Relaxed structures from a DFT study of ZnMe2 adsorbed on Ir(111), with a quarter layer of O in fcc hollows (2×2)

They can include metastable forms and reference structures, such as a clean host or a free molecule. Learned potentials proposed many of the starting structures, and made any amorphous part.

A slab (C2H6Ir64O4Zn), relaxed in r2SCAN+rVV10 with the first 32 atoms held:
77
Lattice="10.8437 0 0 -5.4218 9.3909 0 0 0 29" pbc="T T F"
Ir 0 1.565 5
Ir 2.711 1.565 5
Ir 5.422 1.565 5
Ir 8.133 1.565 5
Ir -1.355 3.913 5
Ir 1.355 3.913 5
Ir 4.066 3.913 5
Ir 6.777 3.913 5
Ir -2.711 6.261 5
Ir 0 6.261 5
Ir 2.711 6.261 5
Ir 5.422 6.261 5
Ir -4.066 8.608 5
Ir -1.355 8.608 5
Ir 1.355 8.608 5
Ir 4.066 8.608 5
Ir 1.355 0.783 7.213
Ir 4.066 0.783 7.213
Ir 6.777 0.783 7.213
Ir 9.488 0.783 7.213
Ir 0 3.13 7.213
Ir 2.711 3.13 7.213
Ir 5.422 3.13 7.213
Ir 8.133 3.13 7.213
Ir -1.355 5.478 7.213
Ir 1.355 5.478 7.213
Ir 4.066 5.478 7.213
Ir 6.777 5.478 7.213
Ir -2.711 7.826 7.213
Ir 0 7.826 7.213
Ir 2.711 7.826 7.213
Ir 5.422 7.826 7.213
Ir -1.354 2.348 9.382
Ir 1.359 2.346 9.399
Ir 4.073 2.349 9.387
Ir 6.781 2.341 9.397
Ir -2.702 4.691 9.376
Ir 0.001 4.695 9.381
Ir 2.717 4.696 9.379
Ir 5.42 4.693 9.381
Ir -4.065 7.046 9.382
Ir -1.347 7.043 9.397
Ir 4.064 7.044 9.423
Ir 1.36 7.054 9.403
Ir -2.709 9.385 9.387
Ir 0.013 9.383 9.399
Ir 2.704 9.382 9.403
Ir 5.424 9.385 9.38
Ir 0.051 1.597 11.632
Ir 2.641 1.606 11.631
Ir 5.481 1.615 11.623
Ir 8.082 1.606 11.623
Ir -1.354 3.912 11.557
Ir 1.353 3.853 11.632
Ir 4.064 3.906 11.563
Ir 6.779 3.858 11.627
Ir -2.662 6.287 11.627
Ir -0.061 6.284 11.623
Ir 2.747 6.274 11.637
Ir 5.399 6.274 11.64
Ir -1.369 8.532 11.623
Ir -4.061 8.614 11.563
Ir 4.073 8.571 11.637
Ir 1.346 8.614 11.677
O 4.058 0.787 12.818
O 9.486 0.826 12.863
O 1.317 5.459 12.863
O 6.819 5.454 12.869
Zn 4.129 7.011 13.78
C 1.283 8.649 13.781
H 0.385 9.168 14.117
H 1.268 7.625 14.158
H 2.162 9.175 14.158
C 4.126 7.012 15.705
H 3.285 6.421 16.069
H 5.057 6.582 16.075
H 4.031 8.035 16.07

A slab (C2H6Ir64O4Zn), relaxed in r2SCAN+rVV10 with the first 32 atoms held:
77
Lattice="10.8437 0 0 -5.4218 9.3909 0 0 0 29" pbc="T T F"
Ir 0 1.565 5
Ir 2.711 1.565 5
Ir 5.422 1.565 5
Ir 8.133 1.565 5
Ir -1.355 3.913 5
Ir 1.355 3.913 5
Ir 4.066 3.913 5
Ir 6.777 3.913 5
Ir -2.711 6.261 5
Ir 0 6.261 5
Ir 2.711 6.261 5
Ir 5.422 6.261 5
Ir -4.066 8.608 5
Ir -1.355 8.608 5
Ir 1.355 8.608 5
Ir 4.066 8.608 5
Ir 1.355 0.783 7.213
Ir 4.066 0.783 7.213
Ir 6.777 0.783 7.213
Ir 9.488 0.783 7.213
Ir 0 3.13 7.213
Ir 2.711 3.13 7.213
Ir 5.422 3.13 7.213
Ir 8.133 3.13 7.213
Ir -1.355 5.478 7.213
Ir 1.355 5.478 7.213
Ir 4.066 5.478 7.213
Ir 6.777 5.478 7.213
Ir -2.711 7.826 7.213
Ir 0 7.826 7.213
Ir 2.711 7.826 7.213
Ir 5.422 7.826 7.213
Ir 1.353 2.349 9.398
Ir 6.785 2.348 9.397
Ir -1.352 2.359 9.403
Ir 4.069 2.35 9.381
Ir -2.696 4.69 9.398
Ir -0.01 4.689 9.403
Ir 2.714 4.69 9.377
Ir 5.426 4.69 9.383
Ir -4.058 7.042 9.384
Ir -1.352 7.037 9.422
Ir 1.356 7.043 9.383
Ir 4.07 7.04 9.399
Ir -5.414 9.388 9.383
Ir -2.711 9.387 9.382
Ir 0.007 9.385 9.378
Ir 2.71 9.387 9.386
Ir 0.066 1.591 11.621
Ir 2.66 1.598 11.632
Ir 5.471 1.594 11.627
Ir 8.063 1.593 11.62
Ir 6.767 3.848 11.625
Ir 1.364 3.854 11.622
Ir 4.067 3.913 11.554
Ir -2.678 6.29 11.64
Ir -0.03 6.286 11.637
Ir 2.763 6.289 11.631
Ir 5.364 6.29 11.634
Ir 4.066 8.532 11.63
Ir -4.074 8.611 11.563
Ir -1.356 8.58 11.636
Ir 1.364 8.611 11.565
Ir -1.355 3.9 11.677
O 9.485 0.776 12.824
O 4.066 0.83 12.866
O 1.39 5.458 12.864
O 6.741 5.457 12.858
C -1.369 3.845 13.781
Zn -1.346 7.114 13.78
H -1.383 2.808 14.117
H -0.468 4.333 14.16
H -2.258 4.355 14.154
C -1.333 7.131 15.704
H -2.204 6.594 16.082
H -0.426 6.644 16.067
H -1.357 8.16 16.065

A slab (C2H6Ir64O4Zn), relaxed in r2SCAN+rVV10 with the first 32 atoms held:
77
Lattice="10.8437 0 0 -5.4218 9.3909 0 0 0 29" pbc="T T F"
Ir 0 1.565 5
Ir 2.711 1.565 5
Ir 5.422 1.565 5
Ir 8.133 1.565 5
Ir -1.355 3.913 5
Ir 1.355 3.913 5
Ir 4.066 3.913 5
Ir 6.777 3.913 5
Ir -2.711 6.261 5
Ir 0 6.261 5
Ir 2.711 6.261 5
Ir 5.422 6.261 5
Ir -4.066 8.608 5
Ir -1.355 8.608 5
Ir 1.355 8.608 5
Ir 4.066 8.608 5
Ir 1.355 0.783 7.213
Ir 4.066 0.783 7.213
Ir 6.777 0.783 7.213
Ir 9.488 0.783 7.213
Ir 0 3.13 7.213
Ir 2.711 3.13 7.213
Ir 5.422 3.13 7.213
Ir 8.133 3.13 7.213
Ir -1.355 5.478 7.213
Ir 1.355 5.478 7.213
Ir 4.066 5.478 7.213
Ir 6.777 5.478 7.213
Ir -2.711 7.826 7.213
Ir 0 7.826 7.213
Ir 2.711 7.826 7.213
Ir 5.422 7.826 7.213
Ir 0.006 0.001 9.38
Ir 1.353 2.349 9.423
Ir 6.785 2.348 9.397
Ir -1.351 2.359 9.403
Ir 4.067 2.351 9.382
Ir -2.698 4.688 9.399
Ir -0.007 4.686 9.403
Ir 2.713 4.689 9.379
Ir 5.424 4.689 9.387
Ir -4.06 7.045 9.387
Ir -1.351 7.036 9.397
Ir 1.357 7.043 9.381
Ir 4.07 7.041 9.399
Ir -2.713 9.389 9.382
Ir 0.008 9.386 9.376
Ir 2.711 9.39 9.381
Ir 0.036 1.578 11.637
Ir 2.688 1.579 11.641
Ir 5.471 1.592 11.627
Ir 8.072 1.589 11.624
Ir 6.764 3.837 11.623
Ir 1.362 3.876 11.637
Ir 4.071 3.919 11.563
Ir -2.651 6.31 11.623
Ir -0.051 6.301 11.624
Ir 2.761 6.292 11.631
Ir 5.352 6.301 11.631
Ir 4.064 8.549 11.631
Ir -4.069 8.601 11.563
Ir -1.354 8.553 11.627
Ir 1.357 8.607 11.557
Ir -1.365 3.918 11.678
O 6.77 5.483 12.819
O 4.108 0.759 12.869
O 9.449 0.763 12.863
O 1.353 5.521 12.863
Zn 1.417 2.312 13.78
C -1.427 3.954 13.781
H -2.322 4.478 14.118
H -1.448 2.929 14.157
H -0.543 4.473 14.159
C 1.412 2.321 15.705
H 2.256 1.741 16.079
H 0.482 1.884 16.071
H 1.491 3.348 16.065

A slab (C2H6Ir64O4Zn), relaxed in r2SCAN+rVV10 with the first 32 atoms held:
77
Lattice="10.8437 0 0 -5.4218 9.3909 0 0 0 29" pbc="T T F"
Ir 0 1.565 5
Ir 2.711 1.565 5
Ir 5.422 1.565 5
Ir 8.133 1.565 5
Ir -1.355 3.913 5
Ir 1.355 3.913 5
Ir 4.066 3.913 5
Ir 6.777 3.913 5
Ir -2.711 6.261 5
Ir 0 6.261 5
Ir 2.711 6.261 5
Ir 5.422 6.261 5
Ir -4.066 8.608 5
Ir -1.355 8.608 5
Ir 1.355 8.608 5
Ir 4.066 8.608 5
Ir 1.355 0.783 7.213
Ir 4.066 0.783 7.213
Ir 6.777 0.783 7.213
Ir 9.488 0.783 7.213
Ir 0 3.13 7.213
Ir 2.711 3.13 7.213
Ir 5.422 3.13 7.213
Ir 8.133 3.13 7.213
Ir -1.355 5.478 7.213
Ir 1.355 5.478 7.213
Ir 4.066 5.478 7.213
Ir 6.777 5.478 7.213
Ir -2.711 7.826 7.213
Ir 0 7.826 7.213
Ir 2.711 7.826 7.213
Ir 5.422 7.826 7.213
Ir 1.36 2.346 9.399
Ir 4.073 2.347 9.383
Ir 6.781 2.341 9.397
Ir -1.352 2.35 9.386
Ir -2.702 4.692 9.378
Ir 0 4.696 9.383
Ir 2.717 4.695 9.377
Ir 5.421 4.692 9.38
Ir -4.063 7.046 9.382
Ir -1.348 7.043 9.422
Ir 4.064 7.044 9.397
Ir 1.356 7.055 9.403
Ir -5.416 9.386 9.383
Ir -2.706 9.385 9.384
Ir 0.012 9.381 9.398
Ir 2.703 9.383 9.403
Ir 0.066 1.603 11.631
Ir 2.657 1.6 11.634
Ir 5.473 1.607 11.625
Ir 8.073 1.612 11.62
Ir -1.353 3.905 11.566
Ir 1.357 3.853 11.631
Ir 4.066 3.913 11.554
Ir 6.776 3.856 11.627
Ir -2.686 6.275 11.636
Ir -0.037 6.275 11.638
Ir 2.766 6.283 11.622
Ir 5.368 6.288 11.632
Ir 4.077 8.538 11.621
Ir -4.072 8.613 11.563
Ir -1.364 8.565 11.639
Ir 1.368 8.614 11.676
O 9.492 0.788 12.824
O 4.067 0.825 12.858
O 1.39 5.458 12.864
O 6.736 5.455 12.865
Zn -1.413 7.003 13.782
C 1.41 8.653 13.78
H 2.305 9.177 14.117
H 1.431 7.628 14.158
H 0.527 9.173 14.155
C -1.419 6.996 15.707
H -2.303 6.472 16.072
H -0.524 6.492 16.072
H -1.43 8.022 16.077

A slab (C2H6Ir64O4Zn), relaxed in r2SCAN+rVV10 with the first 32 atoms held:
77
Lattice="10.8437 0 0 -5.4218 9.3909 0 0 0 29" pbc="T T F"
Ir 0 1.565 5
Ir 2.711 1.565 5
Ir 5.422 1.565 5
Ir 8.133 1.565 5
Ir -1.355 3.913 5
Ir 1.355 3.913 5
Ir 4.066 3.913 5
Ir 6.777 3.913 5
Ir -2.711 6.261 5
Ir 0 6.261 5
Ir 2.711 6.261 5
Ir 5.422 6.261 5
Ir -4.066 8.608 5
Ir -1.355 8.608 5
Ir 1.355 8.608 5
Ir 4.066 8.608 5
Ir 1.355 0.783 7.213
Ir 4.066 0.783 7.213
Ir 6.777 0.783 7.213
Ir 9.488 0.783 7.213
Ir 0 3.13 7.213
Ir 2.711 3.13 7.213
Ir 5.422 3.13 7.213
Ir 8.133 3.13 7.213
Ir -1.355 5.478 7.213
Ir 1.355 5.478 7.213
Ir 4.066 5.478 7.213
Ir 6.777 5.478 7.213
Ir -2.711 7.826 7.213
Ir 0 7.826 7.213
Ir 2.711 7.826 7.213
Ir 5.422 7.826 7.213
Ir 0.006 0.001 9.38
Ir 8.133 -0.001 9.381
Ir 1.354 2.349 9.423
Ir 6.785 2.348 9.397
Ir -1.351 2.359 9.403
Ir 4.068 2.351 9.382
Ir -2.698 4.688 9.399
Ir -0.007 4.686 9.403
Ir 2.713 4.689 9.379
Ir 5.424 4.689 9.387
Ir -4.06 7.045 9.387
Ir -1.351 7.036 9.397
Ir 1.357 7.043 9.381
Ir 4.07 7.041 9.399
Ir -2.713 9.388 9.381
Ir 0.008 9.386 9.376
Ir 0.036 1.579 11.638
Ir 2.688 1.579 11.64
Ir 5.471 1.592 11.627
Ir 8.072 1.589 11.623
Ir 6.764 3.837 11.623
Ir 1.362 3.876 11.636
Ir 4.071 3.918 11.563
Ir -2.651 6.31 11.623
Ir -0.051 6.301 11.623
Ir 2.762 6.292 11.631
Ir 5.352 6.301 11.631
Ir 4.064 8.549 11.632
Ir -4.069 8.601 11.563
Ir -1.354 8.553 11.627
Ir 1.357 8.607 11.557
Ir -1.365 3.918 11.677
O 6.769 5.483 12.818
O 4.108 0.758 12.869
O 9.449 0.763 12.863
O 1.353 5.521 12.863
Zn 1.419 2.314 13.78
C -1.427 3.954 13.781
H -2.323 4.476 14.117
H -1.447 2.929 14.157
H -0.545 4.475 14.159
C 1.438 2.336 15.705
H 2.298 1.774 16.071
H 0.522 1.886 16.089
H 1.506 3.367 16.056

A slab (C2H6Ir64O4Zn), relaxed in r2SCAN+rVV10 with the first 32 atoms held:
77
Lattice="10.8437 0 0 -5.4218 9.3909 0 0 0 29" pbc="T T F"
Ir 0 1.565 5
Ir 2.711 1.565 5
Ir 5.422 1.565 5
Ir 8.133 1.565 5
Ir -1.355 3.913 5
Ir 1.355 3.913 5
Ir 4.066 3.913 5
Ir 6.777 3.913 5
Ir -2.711 6.261 5
Ir 0 6.261 5
Ir 2.711 6.261 5
Ir 5.422 6.261 5
Ir -4.066 8.608 5
Ir -1.355 8.608 5
Ir 1.355 8.608 5
Ir 4.066 8.608 5
Ir 1.355 0.783 7.213
Ir 4.066 0.783 7.213
Ir 6.777 0.783 7.213
Ir 9.488 0.783 7.213
Ir 0 3.13 7.213
Ir 2.711 3.13 7.213
Ir 5.422 3.13 7.213
Ir 8.133 3.13 7.213
Ir -1.355 5.478 7.213
Ir 1.355 5.478 7.213
Ir 4.066 5.478 7.213
Ir 6.777 5.478 7.213
Ir -2.711 7.826 7.213
Ir 0 7.826 7.213
Ir 2.711 7.826 7.213
Ir 5.422 7.826 7.213
Ir 2.711 0 9.383
Ir 5.428 0 9.377
Ir 1.363 2.348 9.422
Ir 6.775 2.349 9.398
Ir -1.352 2.35 9.382
Ir 4.067 2.359 9.403
Ir -2.705 4.69 9.382
Ir 0.005 4.689 9.385
Ir 2.723 4.686 9.398
Ir 5.414 4.687 9.403
Ir -4.063 7.046 9.386
Ir -1.351 7.041 9.399
Ir 1.362 7.042 9.383
Ir 4.07 7.036 9.397
Ir -5.413 9.388 9.378
Ir 2.71 9.387 9.38
Ir 0.024 1.579 11.636
Ir 2.674 1.579 11.638
Ir 5.477 1.587 11.622
Ir 8.079 1.593 11.632
Ir 6.788 3.842 11.621
Ir -1.361 3.918 11.563
Ir 1.347 3.87 11.639
Ir -2.645 6.298 11.63
Ir -0.054 6.296 11.634
Ir 2.762 6.302 11.625
Ir 5.362 6.307 11.62
Ir -1.354 8.549 11.631
Ir -4.064 8.6 11.565
Ir 1.355 8.608 11.554
Ir 4.065 8.551 11.627
Ir 4.079 3.919 11.677
O 6.781 5.484 12.824
O 4.101 0.763 12.864
O 9.447 0.759 12.865
O 1.356 5.52 12.858
Zn 1.299 2.306 13.782
C 4.121 3.956 13.781
H 5.014 4.483 14.118
H 4.145 2.932 14.159
H 3.236 4.473 14.155
C 1.28 2.298 15.707
H 0.371 1.814 16.065
H 2.15 1.754 16.079
H 1.313 3.323 16.078

A slab (C2H6Ir64O4Zn), relaxed in r2SCAN+rVV10 with the first 32 atoms held:
77
Lattice="10.8437 0 0 -5.4218 9.3909 0 0 0 29" pbc="T T F"
Ir 0 1.565 5
Ir 2.711 1.565 5
Ir 5.422 1.565 5
Ir 8.133 1.565 5
Ir -1.355 3.913 5
Ir 1.355 3.913 5
Ir 4.066 3.913 5
Ir 6.777 3.913 5
Ir -2.711 6.261 5
Ir 0 6.261 5
Ir 2.711 6.261 5
Ir 5.422 6.261 5
Ir -4.066 8.608 5
Ir -1.355 8.608 5
Ir 1.355 8.608 5
Ir 4.066 8.608 5
Ir 1.355 0.783 7.213
Ir 4.066 0.783 7.213
Ir 6.777 0.783 7.213
Ir 9.488 0.783 7.213
Ir 0 3.13 7.213
Ir 2.711 3.13 7.213
Ir 5.422 3.13 7.213
Ir 8.133 3.13 7.213
Ir -1.355 5.478 7.213
Ir 1.355 5.478 7.213
Ir 4.066 5.478 7.213
Ir 6.777 5.478 7.213
Ir -2.711 7.826 7.213
Ir 0 7.826 7.213
Ir 2.711 7.826 7.213
Ir 5.422 7.826 7.213
Ir -1.355 2.347 9.382
Ir 1.36 2.347 9.399
Ir 4.073 2.346 9.379
Ir 6.78 2.342 9.398
Ir -2.704 4.69 9.378
Ir 0.003 4.693 9.382
Ir 2.718 4.695 9.384
Ir 5.419 4.692 9.387
Ir -4.064 7.043 9.381
Ir -1.348 7.043 9.396
Ir 4.064 7.037 9.415
Ir 1.357 7.053 9.399
Ir -2.706 9.386 9.387
Ir 0.013 9.384 9.399
Ir 2.704 9.381 9.401
Ir 5.424 9.384 9.38
Ir 0.056 1.595 11.634
Ir 2.649 1.605 11.63
Ir 5.477 1.614 11.623
Ir 8.08 1.605 11.624
Ir 1.348 3.848 11.632
Ir -1.354 3.91 11.558
Ir 4.065 3.904 11.583
Ir 6.783 3.856 11.63
Ir -2.654 6.292 11.625
Ir -0.066 6.288 11.618
Ir 2.748 6.298 11.636
Ir -1.365 8.539 11.626
Ir -4.063 8.612 11.56
Ir 4.076 8.566 11.621
Ir 5.391 6.304 11.652
Ir 1.356 8.611 11.674
O 4.062 0.785 12.826
O 9.489 0.799 12.848
O 1.307 5.467 12.855
O 6.825 5.47 12.862
Zn 4.058 5.405 13.737
C 1.339 8.621 13.778
H 1.25 7.595 14.14
H 2.269 9.063 14.137
H 0.491 9.208 14.131
C 4.035 5.154 15.646
H 3.412 4.295 15.892
H 5.052 4.983 16
H 3.627 6.047 16.121

A slab (C2H6Ir64O4Zn), relaxed in rev-vdW-DF2 with the first 32 atoms held:
77
Lattice="10.9141 0 0 -5.4571 9.4519 0 0 0 29.1885" pbc="T T F"
Ir 0 1.575 5.033
Ir 2.729 1.575 5.033
Ir 5.457 1.575 5.033
Ir 8.186 1.575 5.033
Ir -1.364 3.938 5.033
Ir 1.364 3.938 5.033
Ir 4.092 3.938 5.033
Ir 6.821 3.938 5.033
Ir -2.729 6.302 5.033
Ir 0 6.302 5.033
Ir 2.729 6.302 5.033
Ir 5.457 6.302 5.033
Ir -4.092 8.664 5.033
Ir -1.364 8.664 5.033
Ir 1.364 8.664 5.033
Ir 4.092 8.664 5.033
Ir 1.364 0.788 7.26
Ir 4.092 0.788 7.26
Ir 6.821 0.788 7.26
Ir 9.55 0.788 7.26
Ir 0 3.15 7.26
Ir 2.729 3.15 7.26
Ir 5.457 3.15 7.26
Ir 8.186 3.15 7.26
Ir -1.364 5.514 7.26
Ir 1.364 5.514 7.26
Ir 4.092 5.514 7.26
Ir 6.821 5.514 7.26
Ir -2.729 7.877 7.26
Ir 0 7.877 7.26
Ir 2.729 7.877 7.26
Ir 5.457 7.877 7.26
Ir -1.364 2.362 9.443
Ir 4.098 2.364 9.448
Ir -2.722 4.722 9.437
Ir 0.001 4.726 9.443
Ir 2.733 4.728 9.441
Ir 5.455 4.724 9.443
Ir -4.092 7.092 9.443
Ir -2.727 9.447 9.448
Ir 5.458 9.447 9.441
Ir 1.367 2.362 9.466
Ir 6.825 2.357 9.464
Ir -1.357 7.089 9.463
Ir 1.368 7.101 9.465
Ir 4.091 7.09 9.489
Ir 0.012 9.445 9.46
Ir 2.72 9.443 9.465
Ir -1.363 3.938 11.631
Ir 4.09 3.932 11.637
Ir -4.089 8.67 11.637
Ir 0.047 1.605 11.705
Ir 2.665 1.612 11.705
Ir 5.508 1.623 11.695
Ir 8.139 1.613 11.696
Ir 1.362 3.882 11.705
Ir 6.822 3.886 11.699
Ir -2.682 6.327 11.699
Ir -0.057 6.323 11.695
Ir 2.76 6.314 11.71
Ir 5.437 6.313 11.712
Ir -1.379 8.597 11.695
Ir 4.098 8.63 11.71
Ir 1.353 8.671 11.754
O 4.084 0.793 12.918
O 9.548 0.831 12.955
O 1.326 5.494 12.955
O 6.865 5.488 12.958
Zn 4.181 7.036 13.886
C 1.284 8.712 13.869
H 1.264 7.679 14.247
H 0.38 9.237 14.203
H 2.172 9.239 14.248
C 4.161 7.045 15.827
H 4.998 6.442 16.202
H 3.212 6.622 16.182
H 4.26 8.078 16.184

A slab (C2H6Ir64O4Zn), relaxed in vdW-DF2 with the first 32 atoms held:
77
Lattice="11.2731 0 0 -5.6365 9.7628 0 0 0 30.1484" pbc="T T F"
Ir 0 1.627 5.198
Ir 2.818 1.627 5.198
Ir 5.637 1.627 5.198
Ir 8.455 1.627 5.198
Ir -1.409 4.068 5.198
Ir 1.409 4.068 5.198
Ir 4.227 4.068 5.198
Ir 7.045 4.068 5.198
Ir -2.818 6.509 5.198
Ir 0 6.509 5.198
Ir 2.818 6.509 5.198
Ir 5.637 6.509 5.198
Ir -4.227 8.949 5.198
Ir -1.409 8.949 5.198
Ir 1.409 8.949 5.198
Ir 4.227 8.949 5.198
Ir 1.409 0.814 7.499
Ir 4.227 0.814 7.499
Ir 7.045 0.814 7.499
Ir 9.864 0.814 7.499
Ir 0 3.254 7.499
Ir 2.818 3.254 7.499
Ir 5.637 3.254 7.499
Ir 8.455 3.254 7.499
Ir -1.409 5.695 7.499
Ir 1.409 5.695 7.499
Ir 4.227 5.695 7.499
Ir 7.045 5.695 7.499
Ir -2.818 8.136 7.499
Ir 0 8.136 7.499
Ir 2.818 8.136 7.499
Ir 5.637 8.136 7.499
Ir 9.862 2.439 9.742
Ir -2.811 4.877 9.733
Ir 0.001 4.884 9.741
Ir 2.825 4.886 9.742
Ir 5.634 4.883 9.744
Ir 7.043 7.323 9.745
Ir 5.636 9.755 9.742
Ir 1.409 2.441 9.771
Ir 4.232 2.442 9.751
Ir 7.045 2.434 9.765
Ir -1.403 7.326 9.765
Ir 1.415 7.335 9.772
Ir 4.222 7.325 9.789
Ir -2.817 9.758 9.75
Ir 0.016 9.754 9.765
Ir 2.81 9.752 9.772
Ir -1.406 4.066 12
Ir 4.224 4.059 12.005
Ir -4.222 8.957 12.005
Ir 0.081 1.683 12.113
Ir 2.7 1.696 12.108
Ir 5.735 1.706 12.094
Ir 8.367 1.697 12.097
Ir 1.402 3.97 12.113
Ir 7.05 3.984 12.104
Ir -2.743 6.547 12.104
Ir -0.104 6.55 12.097
Ir 2.889 6.547 12.115
Ir 5.569 6.547 12.134
Ir -1.429 8.824 12.094
Ir 4.23 8.869 12.114
Ir 1.394 8.958 12.167
O 4.219 0.819 13.21
O 9.857 0.854 13.278
O 1.371 5.681 13.278
O 7.086 5.672 13.301
C 1.316 9.004 14.332
Zn 4.385 7.238 14.409
H 0.412 9.521 14.649
H 1.304 7.978 14.701
H 2.194 9.534 14.701
C 4.258 7.325 16.387
H 3.35 6.811 16.701
H 4.217 8.372 16.685
H 5.133 6.844 16.822
